Relaxed structures from a DFT study of these cases:
- the reaction OH* + Hacac → acac* + H2O (Hacac = acetylacetone (enol)) on amorphous WO3 with 4.1 OH per nm² (a model of tungsten's native oxide)
- the reaction Hacac → acac* + H* (by O-H scission; Hacac = acetylacetone (enol)) on amorphous WO3 with 4.1 OH per nm² (a model of tungsten's native oxide)
- acetylacetone (enol) adsorbed on amorphous WO3 with 4.1 OH per nm² (a model of tungsten's native oxide)

They can include metastable forms and reference structures, such as a clean host or a free molecule. Learned potentials proposed many of the starting structures, and made any amorphous part.

A slab (C5H14O77W24), relaxed in r2SCAN+rVV10 with the first 41 atoms held:
120
Lattice="13 0 0 -6.5 11.2583 0 0 0 32.5" pbc="T T F"
O 9.265 6.312 6
O 4.03 7.802 6.834
O 5.082 1.396 6.901
O 6.802 7.093 6.996
W 8.525 6.497 7.505
O 9.619 2.319 7.848
W 5.19 7.299 7.954
O -4.59 11.031 8.09
O 8.461 4.839 8.161
O -3.351 7.589 8.39
W 5.209 1.922 8.495
O -0.436 8.037 8.542
O 4.078 3.421 8.591
O 6.772 2.964 8.651
O 0 2.267 8.779
O 4.562 5.848 8.786
O 1.914 5.646 9.039
W 8.707 3.062 9.056
O 5.324 8.605 9.173
O 6.236 0.538 9.312
O -2.498 9.728 9.434
O 3.776 1.086 9.534
O 7.17 6.813 9.628
W -1.751 8.041 9.59
W 3.144 4.679 9.686
W -3.952 10.958 9.659
O -5.116 9.355 10.006
O -2.032 6.262 10.066
O 8.383 1.628 10.191
O 9.856 3.882 10.182
O 2.038 3.284 10.321
W 0.402 2.379 10.408
O 1.269 0.734 10.642
W 6.707 8.163 10.662
O -0.513 4.042 10.75
W 7.045 0.512 11.014
O 11.819 1.503 11.228
O 2.555 7.682 11.188
O 1.342 10.29 11.179
O 3.686 5.254 11.292
O -0.996 8.367 11.286
O 5.686 9.832 11.319
W -1.933 4.934 11.451
O 5.278 7.287 11.635
O 5.367 0.175 11.734
O -3.507 10.404 11.78
O 9.239 5.733 12.032
O 7.748 7.884 12.197
W 5.128 11.236 12.225
O -1.008 6.109 12.442
W 3.583 7.034 12.361
O 7.249 1.634 12.52
O 3.254 1.703 12.618
O 3.475 10.962 12.722
O 10.634 3.735 12.771
W 3.887 0.159 12.94
O 0.639 2.827 12.855
W -0.713 8.16 13.174
O 1.004 8.665 13.332
W 8.741 6.806 13.366
O -2.716 7.685 13.433
O 2.38 6.007 13.479
O 3.603 8.448 13.557
O -1.377 9.693 13.661
O 6.127 11.21 13.673
O 4.659 5.842 14.114
O 7.255 5.87 14.058
O 5.294 0.915 14.248
O 8.62 2.902 14.304
O 6.065 3.486 14.343
W 6.789 1.898 14.351
W 2.418 9.771 14.422
O 1.422 11.229 14.428
W 0.715 3.254 14.536
O -3.732 10.926 14.51
O 9.691 5.456 14.648
O 10.944 1.763 14.657
O 2.598 3.495 14.725
W 10.145 3.705 14.693
O -0.907 4.074 14.778
O -0.571 7.168 14.834
O 8.186 8.218 14.834
H -1.382 6.671 15.029
W 3.098 5.298 15.107
O 3.968 10.458 15.34
H 0.49 5.803 15.395
O 0.426 1.781 15.498
O 1.11 5.05 15.533
W 6.104 5.45 15.478
W -4.666 9.819 15.603
W 11.757 0.502 15.663
O 1.823 8.931 15.801
O 6.709 10.493 16.125
O 7.136 1.82 16.182
O 4.45 4.651 16.192
H 2.315 7.529 16.173
O 2.893 6.715 16.252
O 6.102 6.923 16.32
O 10.139 3.485 16.538
H -0.63 10.267 16.494
H 7.277 3.485 16.601
O 7.185 4.471 16.611
H 7.572 1.082 16.776
H 10.495 2.732 17.05
O -3.736 9.607 17.009
O 11.32 1.063 17.223
O 8.129 0.069 17.647
C -0.587 10.451 17.574
H 5.503 0.19 17.74
C 0.842 10.391 18.001
H -1.205 9.708 18.071
H 3.076 10.74 18.156
O 3.571 9.98 18.576
C 1.326 9.282 18.73
H 3.874 7.37 18.783
C 2.675 9.091 18.939
H 0.636 8.505 19.026
C 3.253 7.864 19.536
H 2.479 7.178 19.87
H 3.906 8.128 20.369

A slab (C5H14O77W24), relaxed in r2SCAN+rVV10 with the first 41 atoms held:
120
Lattice="13 0 0 -6.5 11.2583 0 0 0 32.5" pbc="T T F"
O 9.265 6.312 6
O 4.03 7.802 6.834
O 5.082 1.396 6.901
O 6.802 7.093 6.996
W 8.525 6.497 7.505
O 9.619 2.319 7.848
W 5.19 7.299 7.954
O -4.59 11.031 8.09
O 8.461 4.839 8.161
O -3.351 7.589 8.39
W 5.209 1.922 8.495
O -0.436 8.037 8.542
O 4.078 3.421 8.591
O 6.772 2.964 8.651
O 0 2.267 8.779
O 4.562 5.848 8.786
O 1.914 5.646 9.039
W 8.707 3.062 9.056
O 5.324 8.605 9.173
O 6.236 0.538 9.312
O -2.498 9.728 9.434
O 3.776 1.086 9.534
O 7.17 6.813 9.628
W -1.751 8.041 9.59
W 3.144 4.679 9.686
W -3.952 10.958 9.659
O -5.116 9.355 10.006
O -2.032 6.262 10.066
O 8.383 1.628 10.191
O 9.856 3.882 10.182
O 2.038 3.284 10.321
W 0.402 2.379 10.408
O 1.269 0.734 10.642
W 6.707 8.163 10.662
O -0.513 4.042 10.75
W 7.045 0.512 11.014
O 11.819 1.503 11.228
O 2.555 7.682 11.188
O 1.342 10.29 11.179
O 3.686 5.254 11.292
O -0.996 8.367 11.286
O 5.688 9.83 11.317
W -1.936 4.941 11.455
O 5.28 7.288 11.644
O 5.382 0.204 11.751
O -3.483 10.377 11.752
O 9.283 5.774 12.07
O 7.769 7.865 12.166
W 5.13 11.232 12.226
O -0.992 6.114 12.441
W 3.586 7.036 12.36
O 7.264 1.682 12.514
O 3.48 10.948 12.721
O 3.193 1.61 12.757
O 10.647 3.744 12.786
O 0.66 2.868 12.853
W 3.883 0.071 12.979
W -0.676 8.13 13.17
W 8.751 6.857 13.402
O 1.047 8.62 13.352
O 2.401 5.988 13.472
O -2.687 7.711 13.502
O 3.605 8.434 13.582
O -1.276 9.695 13.627
O 6.129 11.202 13.673
O 4.681 5.832 14.118
O 7.283 5.876 14.079
O 5.332 0.914 14.256
W 6.817 1.887 14.319
O 8.639 2.9 14.332
O 6.086 3.468 14.407
W 2.42 9.754 14.446
O 1.45 11.241 14.419
W 0.739 3.251 14.541
O -3.553 10.676 14.524
O 10.95 1.748 14.674
W 10.167 3.712 14.707
O 9.704 5.458 14.67
O 8.1 8.324 14.708
O 2.624 3.489 14.763
O -0.889 4.051 14.804
O -0.534 7.156 14.846
W 3.114 5.3 15.109
H -1.362 6.707 15.077
O 3.97 10.447 15.348
H 0.503 5.815 15.364
O 0.444 1.745 15.45
O 1.124 5.06 15.514
W 6.122 5.467 15.491
W 11.783 0.477 15.658
W -4.627 9.776 15.749
O 1.815 8.987 15.862
O 6.697 10.435 16.149
O 7.192 1.791 16.224
O 4.464 4.676 16.214
O 2.899 6.731 16.235
H 2.305 7.529 16.205
H -1.598 10.534 16.189
O 6.121 6.944 16.32
H 7.88 1.183 16.515
H 7.33 3.52 16.615
O 10.164 3.478 16.558
O 7.202 4.496 16.643
O 2.541 0.366 16.883
H 10.607 2.761 17.052
O -3.89 8.996 17.07
O 11.383 1.052 17.224
C -1.677 10.913 17.21
C 3.708 0.635 17.332
H 1.691 1.737 17.331
H 5.766 0.107 17.501
O 1.72 2.616 17.799
H -1.892 10.056 17.851
C 3.944 1.862 17.992
C 2.956 2.794 18.216
H 4.944 2.078 18.337
H 2.714 4.892 18.429
C 3.168 4.056 18.963
H 4.224 4.254 19.118
H 2.664 3.982 19.931

A slab (C5H14O77W24), relaxed in r2SCAN+rVV10 with the first 41 atoms held:
120
Lattice="13 0 0 -6.5 11.2583 0 0 0 32.5" pbc="T T F"
O 9.265 6.312 6
O 4.03 7.802 6.834
O 5.082 1.396 6.901
O 6.802 7.093 6.996
W 8.525 6.497 7.505
O 9.619 2.319 7.848
W 5.19 7.299 7.954
O -4.59 11.031 8.09
O 8.461 4.839 8.161
O -3.351 7.589 8.39
W 5.209 1.922 8.495
O -0.436 8.037 8.542
O 4.078 3.421 8.591
O 6.772 2.964 8.651
O 0 2.267 8.779
O 4.562 5.848 8.786
O 1.914 5.646 9.039
W 8.707 3.062 9.056
O 5.324 8.605 9.173
O 6.236 0.538 9.312
O -2.498 9.728 9.434
O 3.776 1.086 9.534
O 7.17 6.813 9.628
W -1.751 8.041 9.59
W 3.144 4.679 9.686
W -3.952 10.958 9.659
O -5.116 9.355 10.006
O -2.032 6.262 10.066
O 8.383 1.628 10.191
O 9.856 3.882 10.182
O 2.038 3.284 10.321
W 0.402 2.379 10.408
O 1.269 0.734 10.642
W 6.707 8.163 10.662
O -0.513 4.042 10.75
W 7.045 0.512 11.014
O 11.819 1.503 11.228
O 2.555 7.682 11.188
O 1.342 10.29 11.179
O 3.686 5.254 11.292
O -0.996 8.367 11.286
O 5.681 9.825 11.32
W -1.934 4.933 11.464
O 5.278 7.284 11.636
O 5.374 0.199 11.743
O -3.5 10.405 11.773
O 9.233 5.726 12.009
O 7.737 7.872 12.2
W 5.113 11.233 12.217
O -1 6.111 12.44
W 3.584 7.041 12.361
O 7.262 1.653 12.534
O 3.236 1.701 12.63
O 3.46 10.97 12.714
O 10.641 3.762 12.812
W 3.875 0.157 12.944
O 0.617 2.85 12.912
W -0.728 8.168 13.169
W 8.75 6.783 13.365
O -2.719 7.695 13.384
O 0.992 8.67 13.369
O 2.402 5.996 13.452
O 3.578 8.445 13.575
O -1.387 9.705 13.651
O 6.107 11.233 13.665
O 4.657 5.837 14.12
O 7.24 5.865 14.05
O 5.293 0.918 14.241
W 6.796 1.874 14.343
O 8.619 2.886 14.423
O 6.08 3.46 14.397
W 2.408 9.762 14.456
O -3.728 10.922 14.511
O 1.441 11.256 14.46
W 0.718 3.251 14.59
O 9.686 5.474 14.606
O 10.914 1.771 14.747
O 2.597 3.491 14.759
W 10.151 3.705 14.758
O -0.605 7.164 14.827
O -0.924 4.038 14.877
O 8.241 8.179 14.86
H -1.421 6.681 15.032
W 3.092 5.305 15.11
H 0.463 5.889 15.178
O 3.976 10.432 15.315
O 1.079 5.135 15.376
O 0.418 1.751 15.529
W 6.1 5.468 15.486
W -4.64 9.793 15.608
W 11.767 0.477 15.679
O 1.816 8.98 15.868
O 6.723 10.435 16.088
O 7.079 1.772 16.249
O 4.454 4.667 16.201
O 2.883 6.725 16.237
H 2.295 7.529 16.22
O 6.104 6.952 16.305
H 7.629 1.068 16.609
H 7.295 3.529 16.645
O 10.131 3.637 16.598
O 7.19 4.505 16.636
O -3.73 9.633 17.036
H 3.279 1.7 17.101
O 11.359 0.871 17.282
H -2.12 3.738 17.255
O 1.628 3.674 17.518
H 0.663 3.979 17.652
C 3.086 1.939 18.152
O -0.76 3.75 18.175
C 1.762 2.591 18.262
H 3.869 2.64 18.452
H 3.143 1.031 18.747
C 0.715 2.146 19.034
C -0.558 2.773 18.961
H 10.37 2.475 19.342
H 0.846 1.272 19.654
C 11.325 2.314 19.838
H 11.432 1.268 20.114
H -1.659 2.92 20.749

A slab (C5H14O77W24), relaxed in r2SCAN+rVV10 with the first 41 atoms held:
120
Lattice="13 0 0 -6.5 11.2583 0 0 0 32.5" pbc="T T F"
O 9.265 6.312 6
O 4.03 7.802 6.834
O 5.082 1.396 6.901
O 6.802 7.093 6.996
W 8.525 6.497 7.505
O 9.619 2.319 7.848
W 5.19 7.299 7.954
O -4.59 11.031 8.09
O 8.461 4.839 8.161
O -3.351 7.589 8.39
W 5.209 1.922 8.495
O -0.436 8.037 8.542
O 4.078 3.421 8.591
O 6.772 2.964 8.651
O 0 2.267 8.779
O 4.562 5.848 8.786
O 1.914 5.646 9.039
W 8.707 3.062 9.056
O 5.324 8.605 9.173
O 6.236 0.538 9.312
O -2.498 9.728 9.434
O 3.776 1.086 9.534
O 7.17 6.813 9.628
W -1.751 8.041 9.59
W 3.144 4.679 9.686
W -3.952 10.958 9.659
O -5.116 9.355 10.006
O -2.032 6.262 10.066
O 8.383 1.628 10.191
O 9.856 3.882 10.182
O 2.038 3.284 10.321
W 0.402 2.379 10.408
O 1.269 0.734 10.642
W 6.707 8.163 10.662
O -0.513 4.042 10.75
W 7.045 0.512 11.014
O 11.819 1.503 11.228
O 2.555 7.682 11.188
O 1.342 10.29 11.179
O 3.686 5.254 11.292
O -0.996 8.367 11.286
O 5.686 9.834 11.319
W -1.934 4.93 11.45
O 5.276 7.292 11.638
O 5.361 0.163 11.714
O -3.515 10.4 11.764
O 9.225 5.725 12.028
O 7.742 7.886 12.205
W 5.131 11.237 12.229
O -1.016 6.106 12.444
W 3.58 7.038 12.365
O 7.236 1.619 12.527
O 3.258 1.723 12.553
O 3.481 10.964 12.729
O 0.64 2.83 12.846
O 10.618 3.733 12.77
W 3.883 0.182 12.901
W -0.723 8.17 13.177
W 8.735 6.797 13.36
O -2.725 7.677 13.425
O 0.989 8.679 13.354
O 2.382 6.006 13.476
O 3.588 8.449 13.566
O -1.407 9.695 13.66
O 6.132 11.201 13.68
O 4.663 5.844 14.122
O 7.256 5.873 14.073
O 5.26 0.916 14.224
O 8.61 2.879 14.336
W 6.77 1.877 14.367
O 6.068 3.477 14.354
W 2.417 9.777 14.448
O -3.795 10.969 14.443
O 1.426 11.236 14.433
W 0.715 3.258 14.527
O 9.688 5.447 14.646
O 10.944 1.758 14.657
O 2.598 3.499 14.714
W 10.137 3.693 14.697
O -0.911 4.07 14.772
O -0.594 7.16 14.832
O 8.203 8.239 14.848
H -1.382 6.609 14.968
W 3.098 5.301 15.11
H 0.49 5.805 15.399
O 3.976 10.457 15.36
O 0.44 1.779 15.48
O 1.108 5.05 15.532
W 6.101 5.439 15.49
W -4.648 9.854 15.573
W 11.77 0.506 15.658
O 1.823 8.942 15.827
O 6.734 10.488 16.138
O 7.048 1.764 16.198
O 4.444 4.647 16.196
O 2.891 6.721 16.243
H 2.312 7.536 16.19
O 6.112 6.911 16.333
O 10.147 3.487 16.542
H 7.243 3.464 16.63
O 7.173 4.45 16.624
H 7.454 1.021 16.787
O -3.613 9.717 16.935
H 10.458 2.72 17.062
H -1.758 10.208 17.065
O 11.39 1.079 17.223
O -0.826 10.396 17.29
H -1.6 7.838 17.543
O 8.345 0.204 17.631
C -0.38 9.47 18.131
H 3.792 9.451 18.204
C 1.932 10.449 18.347
C -1.31 8.355 18.462
C 0.881 9.521 18.646
H -2.229 8.74 18.908
C 3.283 10.11 18.917
H 3.882 11.011 19.023
H -0.847 7.643 19.14
H 1.147 8.707 19.305
H 3.21 9.574 19.862

A slab (C5H14O77W24), relaxed in r2SCAN+rVV10 with the first 41 atoms held:
120
Lattice="13 0 0 -6.5 11.2583 0 0 0 32.5" pbc="T T F"
O 9.265 6.312 6
O 4.03 7.802 6.834
O 5.083 1.396 6.901
O 6.802 7.093 6.996
W 8.525 6.497 7.505
O 9.619 2.319 7.848
W 5.19 7.299 7.954
O -4.59 11.031 8.09
O 8.461 4.839 8.161
O -3.351 7.589 8.39
W 5.209 1.922 8.495
O -0.436 8.037 8.541
O 4.078 3.421 8.591
O 6.772 2.964 8.651
O 0 2.267 8.779
O 4.562 5.848 8.786
O 1.914 5.646 9.039
W 8.707 3.062 9.056
O 5.324 8.605 9.173
O 6.236 0.538 9.312
O -2.498 9.727 9.434
O 3.776 1.086 9.534
O 7.17 6.813 9.628
W -1.751 8.041 9.59
W 3.143 4.679 9.686
W -3.952 10.958 9.659
O -5.116 9.355 10.006
O -2.032 6.262 10.066
O 8.383 1.628 10.191
O 9.856 3.882 10.182
O 2.038 3.284 10.321
W 0.402 2.379 10.408
O 1.269 0.734 10.642
W 6.707 8.163 10.662
O -0.513 4.042 10.75
W 7.045 0.512 11.014
O 11.819 1.503 11.228
O 2.555 7.682 11.188
O 1.342 10.29 11.179
O 3.686 5.254 11.291
O -0.996 8.367 11.286
O 5.677 9.811 11.311
W -1.943 4.943 11.464
O 5.281 7.276 11.634
O 5.383 0.205 11.757
O -3.48 10.373 11.759
O 9.301 5.771 12.073
O 7.75 7.883 12.21
W 5.107 11.229 12.194
O -0.988 6.117 12.433
W 3.587 7.029 12.354
O 7.295 1.645 12.537
O 3.211 1.608 12.746
O 3.461 10.955 12.727
O 0.669 2.851 12.841
O 10.654 3.728 12.789
W 3.879 0.063 12.989
W -0.664 8.148 13.16
W 8.772 6.875 13.415
O -2.684 7.74 13.445
O 1.053 8.65 13.363
O 2.405 6.007 13.488
O 12.623 0.019 13.612
O 3.626 8.433 13.572
O -1.285 9.699 13.649
O 7.302 5.807 14.029
O 4.697 5.784 14.081
O 5.34 0.895 14.256
W 6.835 1.841 14.34
O 8.659 2.891 14.375
O 6.111 3.437 14.409
W 2.473 9.77 14.446
W 0.76 3.266 14.522
O -3.633 10.724 14.535
O 1.475 11.243 14.464
O 10.986 1.776 14.733
O 2.646 3.503 14.717
W 10.192 3.703 14.713
O 9.745 5.456 14.659
O -0.858 4.088 14.778
O -0.547 7.105 14.79
H -1.326 6.533 14.893
O 8.253 8.125 14.948
W 3.14 5.294 15.111
O 4.031 10.446 15.318
W 6.147 5.38 15.421
H 0.545 5.807 15.396
H 7.418 7.84 15.379
O 0.484 1.79 15.471
W 11.866 0.469 15.64
O 1.16 5.053 15.557
O 1.892 8.978 15.865
O 6.836 10.468 15.911
W -4.351 10.13 16.127
O 7.165 1.765 16.245
O 4.495 4.653 16.198
O 2.96 6.735 16.225
O 6.191 6.903 16.212
H 2.395 7.557 16.198
O -2.6 9.172 16.536
H 7.716 1.063 16.606
H 7.333 3.477 16.645
O 10.223 3.532 16.586
O 7.227 4.457 16.621
H -0.208 8.522 16.798
H 10.636 2.786 17.055
O 2.545 0.152 17.158
O 11.499 0.948 17.244
C -2.258 8.211 17.316
C -0.801 8.062 17.581
O -4.991 8.842 17.557
H -0.525 7.014 17.706
C -3.184 7.403 17.97
C 8.483 7.775 18.097
H -2.83 6.545 18.524
H -0.586 8.57 18.527
H 7.505 5.962 18.577
C 7.545 6.99 18.946
H 6.552 7.428 18.917
H 7.912 6.956 19.974

A slab (C5H14O77W24), relaxed in r2SCAN+rVV10 with the first 41 atoms held:
120
Lattice="13 0 0 -6.5 11.2583 0 0 0 32.5" pbc="T T F"
O 9.265 6.312 6
O 4.03 7.802 6.834
O 5.082 1.396 6.901
O 6.802 7.093 6.996
W 8.525 6.497 7.505
O 9.619 2.319 7.848
W 5.19 7.299 7.954
O -4.59 11.031 8.09
O 8.461 4.839 8.161
O -3.351 7.589 8.39
W 5.209 1.922 8.495
O -0.436 8.037 8.541
O 4.078 3.421 8.591
O 6.772 2.964 8.651
O 0 2.267 8.779
O 4.562 5.848 8.786
O 1.914 5.646 9.039
W 8.707 3.062 9.056
O 5.324 8.605 9.173
O 6.236 0.538 9.312
O -2.498 9.728 9.434
O 3.776 1.086 9.534
O 7.17 6.813 9.628
W -1.751 8.041 9.59
W 3.144 4.679 9.686
W -3.952 10.958 9.659
O -5.116 9.355 10.006
O -2.032 6.262 10.066
O 8.383 1.628 10.191
O 9.856 3.882 10.182
O 2.038 3.284 10.321
W 0.402 2.379 10.408
O 1.269 0.734 10.642
W 6.707 8.163 10.662
O -0.513 4.042 10.75
W 7.045 0.512 11.014
O 11.819 1.503 11.228
O 2.555 7.682 11.188
O 1.342 10.29 11.179
O 3.686 5.254 11.291
O -0.996 8.367 11.286
O 5.678 9.812 11.311
W -1.943 4.943 11.464
O 5.282 7.276 11.634
O 5.383 0.205 11.758
O -3.479 10.372 11.759
O 9.303 5.772 12.072
O 7.751 7.885 12.21
W 5.108 11.23 12.195
O -0.987 6.116 12.432
W 3.587 7.029 12.354
O 7.296 1.643 12.538
O 3.461 10.955 12.727
O 3.209 1.605 12.752
O 0.667 2.85 12.842
O 10.655 3.728 12.789
W 3.879 0.06 12.991
W -0.663 8.148 13.159
W 8.773 6.876 13.413
O -2.682 7.741 13.444
O 1.055 8.651 13.363
O 2.401 6.008 13.486
O 12.623 0.019 13.613
O 3.627 8.433 13.572
O -1.282 9.699 13.649
O 7.302 5.807 14.02
O 4.693 5.777 14.07
O 5.34 0.895 14.258
W 6.834 1.842 14.341
O 8.658 2.892 14.374
O 6.112 3.438 14.407
W 2.473 9.77 14.445
W 0.759 3.265 14.523
O -3.633 10.715 14.534
O 1.476 11.244 14.465
O 10.985 1.776 14.734
O 2.644 3.502 14.716
W 10.192 3.705 14.713
O 9.745 5.457 14.659
O -0.858 4.088 14.779
O -0.547 7.103 14.788
H -1.324 6.527 14.887
O 8.255 8.122 14.95
W 3.138 5.293 15.106
O 4.032 10.445 15.317
W 6.145 5.385 15.411
H 0.545 5.806 15.396
H 7.417 7.837 15.379
O 0.483 1.789 15.472
W 11.865 0.47 15.641
O 1.159 5.052 15.558
O 1.893 8.978 15.865
O 6.837 10.467 15.914
W -4.353 10.124 16.128
O 7.166 1.769 16.245
O 4.496 4.656 16.192
O 2.961 6.734 16.221
O 6.173 6.918 16.185
H 2.397 7.557 16.195
O -2.589 9.165 16.527
H 7.711 1.064 16.608
O 10.222 3.532 16.586
O 7.227 4.476 16.617
H 7.337 3.498 16.651
H -0.194 8.534 16.801
H 10.633 2.786 17.055
O 2.556 0.147 17.153
O 11.498 0.947 17.244
C -2.246 8.205 17.302
C -0.789 8.054 17.57
O -4.973 8.845 17.568
H -0.512 7.004 17.67
C -3.171 7.395 17.964
C -4.493 7.781 18.116
H -2.811 6.539 18.516
H 6.613 6.937 18.52
H -0.581 8.537 18.53
C 7.575 7.053 19.017
H 7.973 6.083 19.305
H 7.41 7.659 19.913

A slab (H6O75W24), relaxed in r2SCAN+rVV10 with the first 41 atoms held:
105
Lattice="13 0 0 -6.5 11.2583 0 0 0 32.5" pbc="T T F"
O 9.265 6.312 6
O 4.03 7.802 6.834
O 5.082 1.396 6.901
O 6.802 7.093 6.996
W 8.525 6.497 7.505
O 9.619 2.319 7.848
W 5.19 7.299 7.954
O -4.59 11.031 8.09
O 8.461 4.839 8.161
O -3.351 7.589 8.39
W 5.209 1.922 8.495
O -0.436 8.037 8.542
O 4.078 3.421 8.591
O 6.772 2.964 8.651
O 0 2.267 8.779
O 4.562 5.848 8.786
O 1.914 5.646 9.039
W 8.707 3.062 9.056
O 5.324 8.605 9.173
O 6.236 0.538 9.312
O -2.498 9.728 9.434
O 3.776 1.086 9.534
O 7.17 6.813 9.628
W -1.751 8.041 9.59
W 3.144 4.679 9.686
W -3.952 10.958 9.659
O -5.116 9.355 10.006
O -2.032 6.262 10.066
O 8.383 1.628 10.191
O 9.856 3.882 10.182
O 2.038 3.284 10.321
W 0.402 2.379 10.408
O 1.269 0.734 10.642
W 6.707 8.163 10.662
O -0.513 4.042 10.75
W 7.045 0.512 11.014
O 11.819 1.503 11.228
O 2.555 7.682 11.188
O 1.342 10.29 11.179
O 3.686 5.254 11.292
O -0.996 8.367 11.286
O 5.702 9.821 11.368
W -1.934 4.937 11.46
O 5.26 7.288 11.634
O 5.372 0.194 11.74
O -3.502 10.405 11.772
O 9.234 5.725 11.985
O 7.724 7.854 12.194
W 5.107 11.244 12.228
O -1 6.11 12.441
W 3.579 7.04 12.366
O 7.253 1.659 12.522
O 3.235 1.696 12.645
O 3.452 10.989 12.724
O 10.631 3.76 12.799
W 3.879 0.15 12.945
O 0.612 2.854 12.94
W -0.718 8.17 13.173
O -2.721 7.711 13.348
W 8.769 6.773 13.356
O 0.999 8.68 13.376
O 2.387 5.988 13.481
O 3.574 8.449 13.579
O 12.558 0.071 13.695
O -1.378 9.707 13.653
O 7.245 5.849 14.041
O 4.659 5.847 14.12
O 5.303 0.919 14.234
W 6.799 1.882 14.332
O 8.62 2.905 14.345
O 6.074 3.466 14.394
O 7.943 0.01 14.461
W 2.413 9.778 14.462
O -3.714 10.904 14.512
W 0.709 3.253 14.62
O 9.696 5.484 14.565
W 10.154 3.69 14.749
O 2.587 3.495 14.8
O -0.622 7.167 14.823
O 8.243 8.168 14.842
O -0.933 4.058 14.881
O 10.868 1.834 14.957
H -1.426 6.649 14.996
W 3.092 5.316 15.125
O 3.976 10.461 15.338
H 0.47 5.826 15.404
O 1.097 5.079 15.544
W 6.107 5.474 15.465
O 0.4 1.778 15.581
W -4.626 9.773 15.606
W 11.778 0.47 15.778
O 1.82 8.998 15.873
O 6.733 10.43 16.076
O 7.097 1.807 16.234
O 4.459 4.686 16.203
O 2.895 6.754 16.225
H 2.308 7.562 16.227
O 6.145 6.953 16.288
H 7.605 1.099 16.643
H 7.167 3.493 16.634
O 9.94 3.826 16.599
O 7.191 4.48 16.636
H 9.173 4.273 16.991
O -3.715 9.58 17.023
O 11.423 0.784 17.401

A slab (C5H12O76W24), relaxed in r2SCAN+rVV10 with the first 41 atoms held:
117
Lattice="13 0 0 -6.5 11.2583 0 0 0 32.5" pbc="T T F"
O 9.265 6.312 6
O 4.03 7.802 6.834
O 5.082 1.396 6.901
O 6.802 7.093 6.996
W 8.525 6.497 7.505
O 9.619 2.319 7.848
W 5.19 7.299 7.954
O -4.59 11.031 8.09
O 8.461 4.839 8.161
O -3.351 7.589 8.39
W 5.209 1.922 8.495
O -0.436 8.037 8.542
O 4.078 3.421 8.591
O 6.772 2.964 8.651
O 0 2.267 8.779
O 4.562 5.848 8.786
O 1.914 5.646 9.039
W 8.707 3.062 9.056
O 5.324 8.605 9.173
O 6.236 0.538 9.312
O -2.498 9.728 9.434
O 3.776 1.086 9.534
O 7.17 6.813 9.628
W -1.751 8.041 9.59
W 3.144 4.679 9.686
W -3.952 10.958 9.659
O -5.116 9.355 10.006
O -2.032 6.262 10.066
O 8.383 1.628 10.191
O 9.856 3.882 10.182
O 2.038 3.284 10.321
W 0.402 2.379 10.408
O 1.269 0.734 10.642
W 6.707 8.163 10.662
O -0.513 4.042 10.75
W 7.045 0.512 11.014
O 11.819 1.503 11.228
O 2.555 7.682 11.188
O 1.342 10.29 11.179
O 3.686 5.254 11.292
O -0.996 8.367 11.286
O 5.632 9.792 11.326
W -1.964 4.926 11.432
O 5.352 7.232 11.667
O 5.423 0.113 11.767
O -3.486 10.416 11.763
O 7.833 7.972 12.138
O 9.235 5.751 12.175
W 5.297 11.239 12.282
W 3.619 7.091 12.353
O 7.303 1.636 12.53
O -1.095 6.113 12.461
O 3.405 1.704 12.565
O 0.904 2.727 12.686
O 10.618 3.692 12.783
W 3.914 0.131 12.952
O 3.684 11.068 12.994
W -0.709 8.069 13.204
O 0.941 8.511 13.203
W 8.591 6.876 13.415
O 2.647 6.044 13.534
O 3.71 8.533 13.522
O 6.466 11.196 13.561
O -1.507 9.562 13.671
O -2.881 7.421 14.019
O 5.361 0.904 14.258
W 6.949 1.718 14.378
O 8.966 2.327 14.412
W 1.069 3.19 14.367
O 4.97 5.85 14.384
O -3.792 11.028 14.444
O 1.382 11.095 14.407
O 6.444 3.392 14.543
O 7.646 5.782 14.49
W 2.696 9.883 14.531
O -0.662 3.809 14.584
O 7.685 8.512 14.564
W 10.471 3.263 14.654
O 2.909 3.487 14.66
O -0.467 7.036 14.838
H -1.302 6.643 15.131
W 3.348 5.307 15.212
H 0.649 5.745 15.166
O 1.284 4.996 15.32
O 0.865 1.795 15.42
W -5.035 10.063 15.373
O 9.955 4.636 15.512
O 1.877 8.683 15.643
O 3.799 10.534 15.642
O 11.174 1.9 15.841
W 6.283 5.238 15.818
H 2.298 7.905 16.109
O 6.43 10.764 16.223
O 7.226 1.579 16.301
O 4.629 4.48 16.376
O 2.986 6.536 16.388
H 7.792 0.877 16.64
O 6.353 6.672 16.716
O -4.123 9.643 16.737
H 7.386 3.19 16.807
O 7.311 4.172 16.925
W -0.578 1.144 16.993
H 3.845 1.082 17.157
O -0.39 3.057 17.645
H -0.5 5.558 17.642
O 1.205 1.04 17.916
C 0.612 3.787 17.994
C 2.152 1.911 18.062
C 1.903 3.276 18.11
C 3.521 1.352 18.171
H 1.179 5.835 18.197
O 11.449 0.622 18.274
H 2.72 3.951 18.314
C 0.297 5.206 18.295
H 4.227 2.076 18.569
H 3.514 0.432 18.754
H -0.07 5.269 19.325
